Relaxed structures: P4/nmm AgLaOS(001) on I-4 ZnGa2Te4(100)

4 cells of AgLaOS(001) on 1 of ZnGa2Te4(100), with [110] along [010]; the film is strained by +4.3% and +3.1% in the plane and −4.4% along its normal. The learned potential PET-MAD placed the film on the substrate, for up to three pairs of terminations. DFT then relaxed up to 6 Å on each side of the interface, with the rest of the substrate held and the rest of the film rigid, and the same atoms of each slab alone.

The interface (16 Ag, 16 Ga, 16 La, 16 O, 16 S, 32 Te and 8 Zn atoms), relaxed in r2SCAN+rVV10:
120
Lattice="5.9775 0 0 0 11.8225 0 0 0 56" pbc="T T F"
Te 4.536 7.309 7.133
Te 1.435 10.416 7.221
Ga 5.94 8.798 8.64
Zn 3.367 6.391 9.156
Ga 2.614 11.374 9.223
Te 1.415 1.615 10.226
Te 4.578 4.334 10.247
Te 1.5 7.566 10.487
Te 4.485 10.184 10.484
Zn 0.006 0.038 11.87
Ga 3.004 2.971 11.866
Ga 0.007 5.898 11.858
Te 4.397 7.489 13.257
Te 1.596 10.245 13.273
Te 1.393 4.334 13.445
Te 4.569 1.577 13.46
Ga 2.989 0 14.853
Zn 2.989 5.911 14.853
Ga 0 8.867 14.853
Te 1.409 1.577 16.246
Te 4.585 4.334 16.262
Te 1.58 7.489 16.449
Te 4.381 10.245 16.433
Zn 0 0 17.842
Ga 2.989 2.956 17.842
Ga 0 5.911 17.842
Te 4.397 7.489 19.235
Te 1.596 10.245 19.25
Te 4.569 1.577 19.438
Te 1.393 4.334 19.422
Ga 2.989 0 20.831
Zn 2.989 5.911 20.831
Ga 0 8.867 20.831
Te 1.409 1.577 22.223
Te 4.585 4.334 22.239
Te 1.58 7.489 22.427
Te 4.381 10.245 22.411
Zn 0 0 23.819
Ga 2.989 2.956 23.819
Ga 0 5.911 23.819
Te 4.397 7.489 25.212
Te 1.596 10.245 25.228
Te 4.569 1.577 25.415
Te 1.393 4.334 25.4
Ga 0.056 8.791 26.821
Ga 3.043 11.746 26.768
Zn 2.937 5.965 26.896
Te 1.527 1.657 27.979
Te 4.709 4.553 28.249
Te 4.384 10.146 28.398
Te 1.474 7.485 28.565
Zn 5.753 0.323 29.22
Ga 3.047 3.079 29.605
Ga 5.6 6.159 30.273
Te 4.463 1.451 31.079
Te 1.674 4.574 31.189
Ag 3.73 6.124 32.217
Ag 5.899 7.936 32.278
Ag 0.292 2.751 32.655
Ag 3.287 11.413 32.69
S 4.813 9.78 33.581
S 1.834 7.12 33.704
S 1.675 1.077 33.811
S 4.697 4.314 33.854
La 4.706 1.209 35.334
La 1.74 4.199 35.288
La 4.703 7.106 35.331
La 1.69 10.026 35.287
O 3.217 11.529 36.445
O 0.232 2.674 36.463
O 3.219 2.676 36.489
O 0.248 5.634 36.507
O 3.208 5.633 36.501
O 0.225 8.586 36.475
O 3.207 8.591 36.485
O 0.206 11.527 36.48
La 1.719 1.198 37.623
La 4.708 4.154 37.623
La 1.719 7.109 37.623
La 4.708 10.065 37.623
S 4.708 1.191 39.119
S 1.72 4.146 39.119
S 4.708 7.102 39.119
S 1.72 10.058 39.119
Ag 0.226 2.674 40.774
Ag 3.211 2.675 40.77
Ag 0.223 5.63 40.77
Ag 3.214 5.63 40.774
Ag 0.226 8.585 40.774
Ag 3.211 8.586 40.77
Ag 0.223 11.541 40.77
Ag 3.214 11.541 40.774
S 1.721 1.191 42.427
S 4.71 4.147 42.427
S 1.721 7.102 42.427
S 4.71 10.058 42.427
La 4.706 1.196 43.933
La 1.717 4.151 43.933
La 4.706 7.107 43.933
La 1.717 10.062 43.933
O 0.22 2.672 45.079
O 3.211 2.671 45.113
O 0.222 5.627 45.113
O 3.209 5.628 45.079
O 0.22 8.584 45.079
O 3.211 8.582 45.113
O 0.222 11.538 45.113
O 3.209 11.539 45.079
La 1.719 1.197 46.216
La 4.707 4.153 46.216
La 1.719 7.109 46.216
La 4.707 10.064 46.216
S 4.705 1.181 47.87
S 1.716 4.137 47.87
S 4.705 7.092 47.87
S 1.716 10.048 47.87
Ag 3.211 2.659 48.921
Ag 0.222 5.615 48.921
Ag 3.211 8.571 48.921
Ag 0.222 11.526 48.921

The strained slab of P4/nmm AgLaOS(001) alone (16 Ag, 16 La, 16 O and 16 S atoms), relaxed in r2SCAN+rVV10:
64
Lattice="5.9775 0 0 0 11.8225 0 0 0 30.24" pbc="T T F"
Ag 0.25 2.657 6.973
Ag 3.234 5.607 6.972
Ag 0.251 8.568 6.973
Ag 3.234 11.519 6.973
S 1.743 1.179 8.027
S 4.731 4.134 8.028
S 1.743 7.089 8.027
S 4.732 10.045 8.027
La 4.718 1.195 9.654
La 1.73 4.15 9.655
La 4.718 7.106 9.654
La 1.73 10.062 9.655
O 0.237 2.669 10.794
O 3.226 2.67 10.825
O 0.237 5.626 10.824
O 3.226 5.625 10.794
O 0.237 8.581 10.794
O 3.226 8.581 10.824
O 0.237 11.537 10.824
O 3.226 11.536 10.794
La 1.731 1.194 11.965
La 4.72 4.15 11.965
La 1.731 7.105 11.965
La 4.72 10.061 11.965
S 4.721 1.187 13.461
S 1.732 4.142 13.461
S 4.721 7.098 13.461
S 1.732 10.054 13.461
Ag 0.238 2.67 15.115
Ag 3.223 2.671 15.112
Ag 0.234 5.626 15.112
Ag 3.226 5.625 15.115
Ag 0.238 8.581 15.115
Ag 3.223 8.582 15.112
Ag 0.234 11.537 15.112
Ag 3.226 11.537 15.115
S 1.733 1.187 16.768
S 4.722 4.143 16.768
S 1.733 7.098 16.768
S 4.722 10.054 16.768
La 4.718 1.191 18.274
La 1.729 4.147 18.274
La 4.718 7.103 18.274
La 1.729 10.058 18.274
O 0.232 2.668 19.421
O 3.221 5.624 19.421
O 0.232 8.579 19.421
O 3.221 11.535 19.421
O 3.223 2.667 19.454
O 0.234 5.622 19.454
O 3.223 8.578 19.454
O 0.234 11.534 19.454
La 1.731 1.193 20.558
La 4.719 4.149 20.558
La 1.731 7.105 20.558
La 4.719 10.06 20.558
S 4.717 1.177 22.212
S 1.728 4.133 22.212
S 4.717 7.088 22.212
S 1.728 10.044 22.212
Ag 3.223 2.655 23.263
Ag 0.234 5.611 23.263
Ag 3.223 8.567 23.263
Ag 0.234 11.522 23.263
